Relaxed structures from a DFT study of a neutral P atom on Si's site in Br-covered Si(001)-2×1

They can include metastable forms and reference structures, such as a clean host or a free molecule. Learned potentials proposed many of the starting structures, and made any amorphous part.

A slab (Br16H32PSi223, net moment 1 μB), relaxed in r2SCAN+rVV10 with the first 64 atoms held:
272
Lattice="15.3748 0 0 0 15.3748 0 0 0 32.5" pbc="T T F"
H 1.133 1.922 6
H 2.711 1.922 6
H 4.977 1.922 6
H 6.554 1.922 6
H 8.82 1.922 6
H 10.398 1.922 6
H 12.664 1.922 6
H 14.242 1.922 6
H 1.133 5.766 6
H 2.711 5.766 6
H 4.977 5.766 6
H 6.554 5.766 6
H 8.82 5.766 6
H 10.398 5.766 6
H 12.664 5.766 6
H 14.242 5.766 6
H 1.133 9.609 6
H 2.711 9.609 6
H 4.977 9.609 6
H 6.554 9.609 6
H 8.82 9.609 6
H 10.398 9.609 6
H 12.664 9.609 6
H 14.242 9.609 6
H 1.133 13.453 6
H 2.711 13.453 6
H 4.977 13.453 6
H 6.554 13.453 6
H 8.82 13.453 6
H 10.398 13.453 6
H 12.664 13.453 6
H 14.242 13.453 6
Si 0 1.922 6.968
Si 3.844 1.922 6.968
Si 7.687 1.922 6.968
Si 11.531 1.922 6.968
Si 0 5.766 6.968
Si 3.844 5.766 6.968
Si 7.687 5.766 6.968
Si 11.531 5.766 6.968
Si 0 9.609 6.968
Si 3.844 9.609 6.968
Si 7.687 9.609 6.968
Si 11.531 9.609 6.968
Si 0 13.453 6.968
Si 3.844 13.453 6.968
Si 7.687 13.453 6.968
Si 11.531 13.453 6.968
Si 0 0 8.327
Si 3.844 0 8.327
Si 7.687 0 8.327
Si 11.531 0 8.327
Si 0 3.844 8.327
Si 3.844 3.844 8.327
Si 7.687 3.844 8.327
Si 11.531 3.844 8.327
Si 0 7.687 8.327
Si 3.844 7.687 8.327
Si 7.687 7.687 8.327
Si 11.531 7.687 8.327
Si 0 11.531 8.327
Si 3.844 11.531 8.327
Si 7.687 11.531 8.327
Si 11.531 11.531 8.327
Si 1.922 0 9.681
Si 5.765 0 9.687
Si 9.609 0 9.681
Si 13.453 0 9.687
Si 1.922 3.844 9.681
Si 5.765 3.844 9.687
Si 9.609 3.844 9.681
Si 13.453 3.843 9.688
Si 1.922 7.687 9.681
Si 5.765 7.687 9.687
Si 9.609 7.687 9.682
Si 13.453 7.687 9.688
Si 1.922 11.531 9.681
Si 5.765 11.531 9.687
Si 9.609 11.531 9.681
Si 13.453 11.531 9.688
Si 1.923 1.922 11.036
Si 5.765 1.922 11.047
Si 9.609 1.922 11.037
Si 13.453 1.921 11.049
Si 1.922 5.765 11.037
Si 5.765 5.765 11.048
Si 9.609 5.765 11.038
Si 13.453 5.765 11.049
Si 1.922 9.609 11.037
Si 5.765 9.609 11.048
Si 9.609 9.609 11.038
Si 13.453 9.61 11.049
Si 1.923 13.453 11.036
Si 5.765 13.453 11.047
Si 9.609 13.453 11.037
Si 13.453 13.454 11.049
Si 0.009 1.921 12.4
Si 3.837 1.922 12.401
Si 7.693 1.922 12.4
Si 11.524 1.921 12.403
Si 0.007 5.764 12.402
Si 3.837 5.766 12.402
Si 7.693 5.765 12.401
Si 11.524 5.765 12.403
Si 0.007 9.61 12.402
Si 3.837 9.61 12.402
Si 7.693 9.609 12.401
Si 11.524 9.61 12.403
Si 0.009 13.453 12.4
Si 3.837 13.453 12.401
Si 7.693 13.453 12.4
Si 11.524 13.454 12.403
Si 0.015 0 13.759
Si 3.833 0 13.76
Si 7.695 0 13.758
Si 11.52 0 13.764
Si 0.012 3.841 13.76
Si 3.833 3.843 13.76
Si 7.696 3.842 13.76
Si 11.521 3.843 13.762
Si 0.012 7.687 13.76
Si 3.833 7.688 13.76
Si 7.696 7.687 13.759
Si 11.521 7.688 13.761
Si 0.012 11.533 13.76
Si 3.833 11.532 13.761
Si 7.696 11.532 13.76
Si 11.521 11.532 13.762
Si 1.925 0 15.144
Si 5.764 0 15.097
Si 9.603 0 15.14
Si 13.459 0 15.095
Si 1.923 3.842 15.142
Si 5.765 3.842 15.099
Si 9.607 3.842 15.14
Si 13.455 3.84 15.097
Si 1.923 7.687 15.142
Si 5.765 7.687 15.098
Si 9.607 7.687 15.14
Si 13.455 7.687 15.097
Si 1.923 11.533 15.142
Si 5.764 11.533 15.099
Si 9.607 11.533 15.14
Si 13.455 11.534 15.097
Si 5.763 1.92 16.45
Si 13.458 1.918 16.448
Si 5.764 5.765 16.448
Si 13.458 5.763 16.444
Si 5.764 9.61 16.448
Si 13.458 9.612 16.444
Si 5.763 13.455 16.45
Si 13.458 13.457 16.448
Si 1.925 1.922 16.514
Si 9.602 1.92 16.51
Si 1.923 5.764 16.508
Si 9.606 5.764 16.506
Si 1.923 9.611 16.508
Si 9.606 9.611 16.506
Si 1.925 13.453 16.514
Si 9.602 13.454 16.51
Si 3.879 1.921 17.846
Si 7.648 1.923 17.843
Si 11.561 1.91 17.828
Si 15.347 1.923 17.842
Si 3.875 5.764 17.839
Si 7.653 5.765 17.838
Si 11.564 5.76 17.825
Si 15.346 5.765 17.839
Si 3.875 9.611 17.839
Si 7.653 9.61 17.838
Si 11.564 9.615 17.825
Si 15.346 9.61 17.839
Si 3.879 13.453 17.847
Si 7.649 13.452 17.843
Si 11.561 13.464 17.828
Si 15.347 13.452 17.842
Si 3.89 0 19.209
Si 7.637 0 19.203
Si 11.57 0 19.205
Si 15.329 0 19.2
Si 3.894 3.846 19.205
Si 7.63 3.846 19.204
Si 11.577 3.831 19.175
Si 15.334 3.846 19.202
Si 3.884 7.687 19.194
Si 7.639 7.687 19.196
Si 11.584 7.687 19.172
Si 15.335 7.687 19.198
Si 3.894 11.529 19.205
Si 7.63 11.528 19.204
Si 11.577 11.544 19.175
Si 15.334 11.529 19.202
Si 9.613 3.825 20.438
Si 9.622 7.687 20.434
Si 9.613 11.549 20.438
Si 1.919 0 20.47
Si 9.6 0 20.474
Si 1.929 3.847 20.47
Si 1.925 7.687 20.469
Si 1.929 11.527 20.47
Si 13.452 0 20.649
Si 13.442 3.835 20.632
Si 5.756 7.687 20.643
Si 13.45 7.687 20.633
Si 13.442 11.54 20.632
Si 5.768 0 20.662
Si 5.761 3.859 20.673
Si 5.761 11.516 20.673
Si 9.637 5.756 21.74
Si 9.636 9.618 21.74
Si 1.919 1.924 21.796
Si 9.6 1.927 21.796
Si 1.938 5.768 21.801
Si 1.938 9.607 21.801
Si 9.6 13.448 21.796
Si 1.919 13.451 21.796
Si 13.45 1.924 22.04
Si 13.438 5.757 22.014
Si 13.438 9.618 22.014
Si 13.45 13.451 22.04
Si 5.764 1.928 22.055
Si 5.743 5.796 22.07
Si 5.743 9.579 22.07
Si 5.764 13.447 22.054
Si 0.077 5.743 23.237
Si 7.821 5.801 23.211
Si 0.076 9.632 23.237
Si 7.821 9.573 23.211
Si 0.092 1.927 23.287
Si 3.743 1.923 23.288
Si 7.781 1.949 23.3
Si 11.43 1.921 23.278
Si 3.73 5.8 23.349
Si 11.427 5.758 23.264
Si 3.73 9.575 23.349
Si 11.427 9.617 23.264
Si 0.092 13.448 23.287
Si 7.781 13.426 23.3
Si 3.743 13.452 23.287
Si 11.43 13.453 23.278
Si 0.582 7.687 24.424
P 8.337 7.687 24.375
Si 10.704 7.687 24.405
Si 0.707 0 24.491
Si 3.121 0 24.497
Si 8.398 0 24.494
Si 10.811 0 24.489
Si 3.13 3.845 24.501
Si 10.823 3.846 24.485
Si 0.715 3.852 24.495
Si 8.413 3.898 24.502
Si 0.715 11.523 24.495
Si 3.13 11.53 24.5
Si 8.412 11.477 24.502
Si 10.823 11.529 24.485
Si 2.982 7.688 24.581
Br 6.307 7.687 25.772
Br 14.89 7.687 26.378
Br 3.844 0 26.597
Br 7.663 0 26.591
Br 11.537 0 26.588
Br 15.34 0 26.585
Br 3.896 3.846 26.585
Br 0.02 3.873 26.603
Br 11.606 3.862 26.562
Br 7.718 3.995 26.605
Br 11.111 7.688 26.591
Br 7.718 11.379 26.605
Br 0.019 11.501 26.603
Br 3.896 11.529 26.585
Br 11.605 11.514 26.563
Br 3.219 7.689 26.801

A slab (Br16H32PSi223, net moment 0.8 μB), relaxed in r2SCAN+rVV10 with the first 64 atoms held:
272
Lattice="15.3748 0 0 0 15.3748 0 0 0 32.5" pbc="T T F"
H 1.133 1.922 6
H 2.711 1.922 6
H 4.977 1.922 6
H 6.554 1.922 6
H 8.82 1.922 6
H 10.398 1.922 6
H 12.664 1.922 6
H 14.242 1.922 6
H 1.133 5.766 6
H 2.711 5.766 6
H 4.977 5.766 6
H 6.554 5.766 6
H 8.82 5.766 6
H 10.398 5.766 6
H 12.664 5.766 6
H 14.242 5.766 6
H 1.133 9.609 6
H 2.711 9.609 6
H 4.977 9.609 6
H 6.554 9.609 6
H 8.82 9.609 6
H 10.398 9.609 6
H 12.664 9.609 6
H 14.242 9.609 6
H 1.133 13.453 6
H 2.711 13.453 6
H 4.977 13.453 6
H 6.554 13.453 6
H 8.82 13.453 6
H 10.398 13.453 6
H 12.664 13.453 6
H 14.242 13.453 6
Si 0 1.922 6.968
Si 3.844 1.922 6.968
Si 7.687 1.922 6.968
Si 11.531 1.922 6.968
Si 0 5.766 6.968
Si 3.844 5.766 6.968
Si 7.687 5.766 6.968
Si 11.531 5.766 6.968
Si 0 9.609 6.968
Si 3.844 9.609 6.968
Si 7.687 9.609 6.968
Si 11.531 9.609 6.968
Si 0 13.453 6.968
Si 3.844 13.453 6.968
Si 7.687 13.453 6.968
Si 11.531 13.453 6.968
Si 0 0 8.327
Si 3.844 0 8.327
Si 7.687 0 8.327
Si 11.531 0 8.327
Si 0 3.844 8.327
Si 3.844 3.844 8.327
Si 7.687 3.844 8.327
Si 11.531 3.844 8.327
Si 0 7.687 8.327
Si 3.844 7.687 8.327
Si 7.687 7.687 8.327
Si 11.531 7.687 8.327
Si 0 11.531 8.327
Si 3.844 11.531 8.327
Si 7.687 11.531 8.327
Si 11.531 11.531 8.327
Si 1.922 0 9.681
Si 5.766 0 9.687
Si 9.609 0 9.681
Si 13.453 0 9.687
Si 1.922 3.844 9.681
Si 5.765 3.843 9.687
Si 9.609 3.844 9.681
Si 13.453 3.844 9.687
Si 1.922 7.687 9.681
Si 5.766 7.687 9.687
Si 9.609 7.687 9.681
Si 13.453 7.687 9.687
Si 1.922 11.531 9.681
Si 5.766 11.531 9.687
Si 9.61 11.531 9.681
Si 13.453 11.531 9.687
Si 1.922 1.922 11.037
Si 5.765 1.922 11.047
Si 9.61 1.922 11.037
Si 13.453 1.922 11.048
Si 1.921 5.766 11.037
Si 5.765 5.766 11.048
Si 9.61 5.765 11.037
Si 13.453 5.766 11.048
Si 1.922 9.609 11.037
Si 5.765 9.609 11.047
Si 9.61 9.609 11.037
Si 13.453 9.609 11.048
Si 1.92 13.453 11.038
Si 5.765 13.453 11.048
Si 9.61 13.453 11.038
Si 13.454 13.453 11.049
Si 0.007 1.922 12.401
Si 3.837 1.921 12.401
Si 7.694 1.921 12.401
Si 11.525 1.921 12.402
Si 0.006 5.765 12.402
Si 3.837 5.766 12.401
Si 7.694 5.765 12.401
Si 11.526 5.765 12.402
Si 0.006 9.609 12.401
Si 3.837 9.609 12.401
Si 7.694 9.609 12.4
Si 11.525 9.609 12.402
Si 0.005 13.453 12.405
Si 3.837 13.453 12.401
Si 7.694 13.453 12.401
Si 11.526 13.453 12.403
Si 0.01 0.003 13.763
Si 3.833 0 13.76
Si 7.698 0 13.76
Si 11.523 0.001 13.761
Si 0.01 3.843 13.761
Si 3.833 3.843 13.759
Si 7.697 3.843 13.759
Si 11.523 3.843 13.76
Si 0.01 7.688 13.761
Si 3.833 7.688 13.759
Si 7.698 7.687 13.759
Si 11.522 7.687 13.76
Si 0.009 11.529 13.762
Si 3.833 11.531 13.759
Si 7.697 11.53 13.759
Si 11.523 11.53 13.761
Si 1.922 0.001 15.141
Si 5.766 -0.001 15.097
Si 9.61 -0.001 15.139
Si 13.454 0.003 15.102
Si 1.923 3.843 15.14
Si 5.765 3.843 15.096
Si 9.61 3.842 15.138
Si 13.453 3.843 15.1
Si 1.922 7.688 15.14
Si 5.766 7.688 15.096
Si 9.609 7.688 15.138
Si 13.454 7.687 15.1
Si 1.922 11.53 15.14
Si 5.764 11.531 15.096
Si 9.61 11.531 15.139
Si 13.452 11.527 15.102
Si 5.765 1.921 16.447
Si 5.765 5.766 16.445
Si 5.764 9.61 16.447
Si 5.764 13.453 16.446
Si 13.456 13.452 16.448
Si 1.924 1.924 16.51
Si 9.611 1.921 16.506
Si 13.453 1.925 16.457
Si 1.922 5.765 16.507
Si 9.611 5.765 16.504
Si 13.456 5.765 16.45
Si 1.923 9.608 16.509
Si 9.61 9.609 16.506
Si 13.452 9.605 16.457
Si 1.919 13.452 16.506
Si 9.609 13.452 16.507
Si 3.878 1.923 17.841
Si 7.658 1.914 17.833
Si 11.557 1.923 17.844
Si 15.348 1.92 17.841
Si 3.877 5.766 17.835
Si 7.656 5.765 17.83
Si 11.563 5.765 17.835
Si 15.346 5.764 17.839
Si 3.876 9.612 17.839
Si 7.658 9.613 17.833
Si 11.556 9.609 17.844
Si 15.348 9.607 17.842
Si 3.872 13.453 17.831
Si 7.653 13.452 17.833
Si 11.566 13.453 17.832
Si 15.343 13.451 17.84
Si 7.645 3.841 19.183
Si 15.337 3.844 19.199
Si 3.891 3.85 19.198
Si 11.579 3.851 19.199
Si 3.889 7.684 19.195
Si 7.642 7.687 19.182
Si 11.575 7.68 19.2
Si 15.336 7.683 19.2
Si 3.885 11.536 19.193
Si 7.64 11.532 19.194
Si 11.578 11.536 19.194
Si 15.329 11.529 19.2
Si 3.884 15.372 19.193
Si 7.64 15.37 19.194
Si 11.578 15.37 19.195
Si 15.329 15.373 19.199
Si 1.92 -0.002 20.463
Si 1.931 3.842 20.469
Si 9.602 3.826 20.457
Si 1.929 7.687 20.468
Si 9.597 7.702 20.458
Si 1.922 11.532 20.463
Si 9.61 11.543 20.453
Si 9.608 15.36 20.453
Si 5.778 3.835 20.64
Si 13.456 3.84 20.642
Si 5.778 7.697 20.638
Si 13.456 7.688 20.643
Si 5.758 11.542 20.638
Si 13.449 11.533 20.647
Si 5.761 15.363 20.638
Si 13.452 15.369 20.647
Si 1.923 1.919 21.791
Si 9.617 1.905 21.768
Si 1.958 5.764 21.796
Si 9.633 5.763 21.766
Si 1.923 9.612 21.79
Si 9.614 9.624 21.767
Si 1.918 13.452 21.791
Si 9.604 13.451 21.795
Si 5.749 1.911 22.026
Si 13.453 1.92 22.038
Si 5.779 5.769 22.017
Si 13.466 5.763 22.023
Si 5.745 9.618 22.026
Si 13.451 9.607 22.038
Si 5.764 13.453 22.042
Si 13.45 13.451 22.043
Si 7.778 1.904 23.227
P 7.823 5.765 23.208
Si 7.775 9.622 23.226
Si 0.097 1.919 23.278
Si 3.744 1.917 23.286
Si 11.428 1.913 23.27
Si 0.112 5.765 23.27
Si 3.779 5.763 23.323
Si 11.449 5.759 23.28
Si 0.096 9.612 23.277
Si 3.742 9.611 23.287
Si 11.424 9.614 23.271
Si 11.431 13.448 23.28
Si 0.093 13.453 23.283
Si 3.745 13.45 23.278
Si 7.78 13.453 23.285
Si 8.415 3.83 24.387
Si 8.405 7.696 24.385
Si 0.714 0 24.492
Si 8.405 0.011 24.484
Si 0.71 3.843 24.483
Si 3.124 3.833 24.507
Si 10.812 3.838 24.464
Si 0.705 7.688 24.48
Si 3.119 7.694 24.505
Si 10.804 7.684 24.46
Si 0.715 11.531 24.492
Si 3.126 11.535 24.493
Si 8.403 11.517 24.483
Si 10.809 11.527 24.485
Si 3.125 15.368 24.491
Si 10.812 15.372 24.483
Br 7.538 3.931 26.413
Br 7.523 7.595 26.408
Br 7.665 0.037 26.58
Br 11.55 0.005 26.579
Br 15.359 0.004 26.591
Br 3.798 3.826 26.626
Br 15.309 3.849 26.566
Br 11.452 3.851 26.591
Br 3.785 7.698 26.624
Br 11.426 7.678 26.591
Br 15.291 7.685 26.558
Br 3.866 11.535 26.588
Br 7.666 11.491 26.58
Br 11.554 11.521 26.579
Br 15.363 11.528 26.592
Br 3.862 15.367 26.587

A slab (Br16H32PSi223, net moment 0.8 μB), relaxed in r2SCAN+rVV10 with the first 64 atoms held:
272
Lattice="15.3748 0 0 0 15.3748 0 0 0 32.5" pbc="T T F"
H 1.133 1.922 6
H 2.711 1.922 6
H 4.977 1.922 6
H 6.554 1.922 6
H 8.82 1.922 6
H 10.398 1.922 6
H 12.664 1.922 6
H 14.242 1.922 6
H 1.133 5.766 6
H 2.711 5.766 6
H 4.977 5.766 6
H 6.554 5.766 6
H 8.82 5.766 6
H 10.398 5.766 6
H 12.664 5.766 6
H 14.242 5.766 6
H 1.133 9.609 6
H 2.711 9.609 6
H 4.977 9.609 6
H 6.554 9.609 6
H 8.82 9.609 6
H 10.398 9.609 6
H 12.664 9.609 6
H 14.242 9.609 6
H 1.133 13.453 6
H 2.711 13.453 6
H 4.977 13.453 6
H 6.554 13.453 6
H 8.82 13.453 6
H 10.398 13.453 6
H 12.664 13.453 6
H 14.242 13.453 6
Si 0 1.922 6.968
Si 3.844 1.922 6.968
Si 7.687 1.922 6.968
Si 11.531 1.922 6.968
Si 0 5.766 6.968
Si 3.844 5.766 6.968
Si 7.687 5.766 6.968
Si 11.531 5.766 6.968
Si 0 9.609 6.968
Si 3.844 9.609 6.968
Si 7.687 9.609 6.968
Si 11.531 9.609 6.968
Si 0 13.453 6.968
Si 3.844 13.453 6.968
Si 7.687 13.453 6.968
Si 11.531 13.453 6.968
Si 0 0 8.327
Si 3.844 0 8.327
Si 7.687 0 8.327
Si 11.531 0 8.327
Si 0 3.844 8.327
Si 3.844 3.844 8.327
Si 7.687 3.844 8.327
Si 11.531 3.844 8.327
Si 0 7.687 8.327
Si 3.844 7.687 8.327
Si 7.687 7.687 8.327
Si 11.531 7.687 8.327
Si 0 11.531 8.327
Si 3.844 11.531 8.327
Si 7.687 11.531 8.327
Si 11.531 11.531 8.327
Si 1.922 0 9.681
Si 5.766 0 9.687
Si 9.609 0 9.681
Si 13.453 -0.001 9.687
Si 1.922 3.844 9.681
Si 5.766 3.844 9.687
Si 9.609 3.843 9.681
Si 13.453 3.843 9.687
Si 1.922 7.688 9.681
Si 5.766 7.687 9.686
Si 9.609 7.688 9.681
Si 13.453 7.688 9.687
Si 1.922 11.531 9.681
Si 5.766 11.531 9.687
Si 9.609 11.532 9.681
Si 13.453 11.532 9.687
Si 1.922 1.922 11.037
Si 5.766 1.922 11.048
Si 9.61 1.921 11.037
Si 13.453 1.92 11.047
Si 1.921 5.766 11.037
Si 5.766 5.766 11.047
Si 9.61 5.765 11.037
Si 13.453 5.766 11.047
Si 1.921 9.61 11.037
Si 5.766 9.609 11.047
Si 9.609 9.61 11.037
Si 13.453 9.61 11.047
Si 1.922 13.453 11.039
Si 5.766 13.453 11.049
Si 9.609 13.453 11.039
Si 13.453 13.453 11.049
Si 0.006 1.921 12.402
Si 3.838 1.921 12.401
Si 7.694 1.922 12.401
Si 11.526 1.92 12.401
Si 0.006 5.766 12.401
Si 3.837 5.766 12.401
Si 7.694 5.766 12.401
Si 11.525 5.765 12.402
Si 0.005 9.611 12.401
Si 3.838 9.61 12.401
Si 7.694 9.61 12.401
Si 11.525 9.61 12.402
Si 0.007 13.454 12.404
Si 3.838 13.452 12.403
Si 7.694 13.453 12.403
Si 11.524 13.452 12.404
Si 0.012 0.001 13.764
Si 3.834 0 13.761
Si 7.697 0.001 13.761
Si 11.521 0 13.762
Si 0.01 3.843 13.759
Si 3.834 3.844 13.758
Si 7.698 3.844 13.759
Si 11.523 3.842 13.759
Si 0.009 7.689 13.759
Si 3.833 7.688 13.759
Si 7.697 7.687 13.758
Si 11.522 7.688 13.759
Si 0.01 11.531 13.762
Si 3.834 11.53 13.761
Si 7.697 11.531 13.761
Si 11.519 11.53 13.763
Si 1.925 0.002 15.144
Si 5.765 0.001 15.099
Si 9.608 0.001 15.141
Si 13.453 -0.001 15.099
Si 1.922 3.843 15.137
Si 5.766 3.843 15.096
Si 9.611 3.841 15.137
Si 13.454 3.843 15.098
Si 1.921 7.69 15.137
Si 5.765 7.688 15.096
Si 9.61 7.688 15.137
Si 13.453 7.688 15.098
Si 1.923 11.53 15.141
Si 5.766 11.53 15.099
Si 9.607 11.529 15.144
Si 13.453 11.532 15.099
Si 13.453 1.921 16.449
Si 5.766 5.766 16.445
Si 13.453 5.765 16.447
Si 13.453 9.61 16.449
Si 5.766 13.453 16.45
Si 1.924 1.927 16.512
Si 5.766 1.924 16.45
Si 9.609 1.924 16.51
Si 1.918 5.767 16.501
Si 9.614 5.764 16.501
Si 1.922 9.608 16.51
Si 5.765 9.607 16.45
Si 9.607 9.604 16.512
Si 1.921 13.453 16.509
Si 9.611 13.453 16.509
Si 13.453 13.453 16.451
Si 3.883 1.926 17.846
Si 7.651 1.919 17.842
Si 11.564 1.92 17.838
Si 15.344 1.919 17.838
Si 3.87 5.769 17.828
Si 7.661 5.763 17.828
Si 11.562 5.766 17.836
Si 15.344 5.765 17.836
Si 3.88 9.612 17.842
Si 7.648 9.605 17.846
Si 11.562 9.612 17.838
Si 15.342 9.611 17.838
Si 3.874 13.455 17.837
Si 7.657 13.451 17.837
Si 11.562 13.455 17.841
Si 15.344 13.451 17.84
Si 3.889 0.002 19.198
Si 11.58 0.001 19.201
Si 11.582 3.843 19.193
Si 15.326 3.843 19.193
Si 3.883 3.86 19.197
Si 7.652 3.852 19.193
Si 3.879 7.68 19.193
Si 7.648 7.672 19.197
Si 11.581 7.688 19.194
Si 15.325 7.687 19.193
Si 3.886 11.534 19.198
Si 7.642 11.529 19.198
Si 11.577 11.533 19.199
Si 15.326 11.529 19.201
Si 7.645 15.372 19.198
Si 15.329 15.373 19.199
Si 1.917 3.838 20.457
Si 9.614 3.836 20.456
Si 1.917 7.695 20.456
Si 9.614 7.693 20.458
Si 1.92 11.535 20.463
Si 9.609 11.535 20.462
Si 1.923 15.371 20.462
Si 9.612 15.37 20.463
Si 5.767 0.007 20.64
Si 5.772 3.836 20.632
Si 13.455 3.842 20.648
Si 5.759 7.696 20.631
Si 13.452 7.688 20.648
Si 5.765 11.524 20.64
Si 13.454 0.002 20.652
Si 13.452 11.528 20.652
Si 1.924 1.918 21.789
Si 9.61 1.917 21.79
Si 1.926 5.767 21.765
Si 9.605 5.763 21.765
Si 1.922 9.613 21.79
Si 9.607 9.613 21.789
Si 1.921 13.454 21.795
Si 9.61 13.452 21.795
Si 5.77 1.926 22.049
Si 13.456 1.925 22.046
P 5.766 5.766 22.017
Si 13.454 5.765 22.039
Si 5.762 9.605 22.049
Si 13.451 9.605 22.046
Si 5.766 13.453 22.044
Si 13.453 13.453 22.043
Si 0.105 1.925 23.284
Si 3.752 1.906 23.276
Si 7.785 1.91 23.282
Si 11.432 1.919 23.282
Si 0.113 5.766 23.273
Si 3.75 5.77 23.255
Si 7.783 5.76 23.258
Si 11.419 5.765 23.272
Si 0.1 9.611 23.283
Si 3.747 9.621 23.281
Si 7.779 9.625 23.277
Si 11.427 9.606 23.283
Si 0.096 13.455 23.285
Si 3.748 13.453 23.282
Si 7.784 13.453 23.283
Si 11.436 13.451 23.285
Si 0.718 0.001 24.496
Si 3.166 3.837 24.474
Si 8.377 3.836 24.483
Si 10.796 3.847 24.479
Si 0.747 3.851 24.48
Si 0.737 7.683 24.48
Si 3.156 7.695 24.481
Si 8.367 7.694 24.475
Si 10.786 7.679 24.479
Si 0.714 11.534 24.496
Si 3.125 11.538 24.498
Si 8.403 11.537 24.498
Si 10.814 11.53 24.495
Si 3.129 15.368 24.497
Si 8.408 15.368 24.499
Si 10.818 15.372 24.496
Br 3.868 0.005 26.592
Br 7.673 0.002 26.595
Br 11.554 0.003 26.592
Br 15.363 0.007 26.594
Br 0.03 3.853 26.583
Br 3.9 3.863 26.567
Br 7.653 3.852 26.579
Br 11.528 3.852 26.577
Br 0.008 7.679 26.579
Br 3.883 7.675 26.577
Br 7.638 7.672 26.571
Br 11.507 7.676 26.581
Br 3.86 11.532 26.594
Br 7.666 11.523 26.593
Br 11.546 11.524 26.593
Br 15.355 11.527 26.593
